Relaxed crystal structures

AsTe (Fm-3m), relaxed in r2SCAN:
{"group": "Fm-3m", "cell": {"a": 5.901}, "sites": [["As", "4a", 0, 0, 0], ["Te", "4b", 0.5, 0.5, 0.5]]}

AsTe3 (R-3m), relaxed in r2SCAN:
{"group": "R-3m", "cell": {"a": 4.278, "c": 21.863}, "sites": [["As", "3a", 0, 0, 0], ["Te", "3b", 0, 0, 0.5], ["Te", "6c", 0, 0, 0.2585]]}
